Relaxed structures: Ra2PdO3

Films of Ra2PdO3 with (001) faces were cut to different thicknesses. Each has the bulk's composition, and bare surfaces. Indices refer to the conventional cell of the ordered crystal (Immm). The in-plane lattice was held at the bulk's, and all atoms relaxed.

Ra2PdO3 (Immm), relaxed in HSE06:
{"group": "Immm", "cell": {"a": 3.986, "b": 4.134, "c": 13.603}, "sites": [["O", "2d", 0, 0.5, 0], ["O", "4i", 0, 0, 0.1507], ["Pd", "2a", 0, 0, 0], ["Ra", "4i", 0, 0, 0.3552]]}

The (001) surface of Ra2PdO3 (Immm), 6.7 Å film, relaxed in HSE06:
6
Lattice="4.1341 0 0 0 3.9853 0 0 0 17.0966" pbc="T T F"
O 2.067 1.993 6.507
Ra 0 0 6.551
O 0 1.993 8.548
Pd 2.067 1.993 8.548
Ra 0 0 10.546
O 2.067 1.993 10.589

The (001) surface of Ra2PdO3 (Immm), 6.7 Å film, relaxed in PBEsol:
6
Lattice="4.1195 0 0 0 3.9575 0 0 0 17.0966" pbc="T T F"
O 2.06 1.979 6.508
Ra 0 0 6.576
O 0 1.979 8.548
Pd 2.06 1.979 8.548
Ra 0 0 10.52
O 2.06 1.979 10.588

The (001) surface of Ra2PdO3 (Immm), 6.7 Å film, relaxed in r2SCAN:
6
Lattice="4.1548 0 0 0 4.0013 0 0 0 17.0966" pbc="T T F"
O 2.077 2.001 6.493
Ra 0 0 6.55
O 0 2.001 8.548
Pd 2.077 2.001 8.548
Ra 0 0 10.546
O 2.077 2.001 10.603

The (001) surface of Ra2PdO3 (Immm), 13.5 Å film, relaxed in HSE06:
12
Lattice="4.1341 0 0 0 3.9853 0 0 0 23.8231" pbc="T T F"
Ra 0 0 6.51
O 2.067 1.993 6.489
O 0 1.993 8.446
Pd 2.067 1.993 8.516
Ra 0 0 10.477
O 2.067 1.993 10.582
O 0 0 13.241
Ra 2.067 1.993 13.346
Pd 0 0 15.307
O 2.067 0 15.377
O 0 0 17.334
Ra 2.067 1.993 17.313

The (001) surface of Ra2PdO3 (Immm), 20.2 Å film, relaxed in HSE06:
18
Lattice="4.1341 0 0 0 3.9853 0 0 0 30.5496" pbc="T T F"
O 2.067 1.993 6.448
Ra 0 0 6.472
O 0 1.993 8.411
Pd 2.067 1.993 8.475
Ra 0 0 10.442
O 2.067 1.993 10.539
O 0 0 13.223
Ra 2.067 1.993 13.309
Pd 0 0 15.275
O 2.067 0 15.275
Ra 2.067 1.993 17.241
O 0 0 17.326
O 2.067 1.993 20.011
Ra 0 0 20.108
O 0 1.993 22.138
Pd 2.067 1.993 22.075
Ra 0 0 24.078
O 2.067 1.993 24.102

The (001) surface of Ra2PdO3 (Immm), 20.2 Å film, relaxed in PBEsol:
18
Lattice="4.1195 0 0 0 3.9575 0 0 0 30.5496" pbc="T T F"
O 2.06 1.979 6.535
Ra 0 0 6.565
O 0 1.979 8.459
Pd 2.06 1.979 8.565
Ra 0 0 10.495
O 2.06 1.979 10.621
O 0 0 13.222
Ra 2.06 1.979 13.335
Pd 0 0 15.275
O 2.06 0 15.275
Ra 2.06 1.979 17.215
O 0 0 17.327
O 2.06 1.979 19.929
Ra 0 0 20.054
Pd 2.06 1.979 21.985
O 0 1.979 22.09
Ra 0 0 23.984
O 2.06 1.979 24.014

The (001) surface of Ra2PdO3 (Immm), 20.2 Å film, relaxed in r2SCAN:
18
Lattice="4.1548 0 0 0 4.0013 0 0 0 30.5496" pbc="T T F"
O 2.077 2.001 6.431
Ra 0 0 6.459
O 0 2.001 8.387
Pd 2.077 2.001 8.474
Ra 0 0 10.434
O 2.077 2.001 10.549
O 0 0 13.208
Ra 2.077 2.001 13.31
Pd 0 0 15.275
O 2.077 0 15.275
Ra 2.077 2.001 17.24
O 0 0 17.342
O 2.077 2.001 20
Ra 0 0 20.116
Pd 2.077 2.001 22.075
O 0 2.001 22.163
Ra 0 0 24.091
O 2.077 2.001 24.118
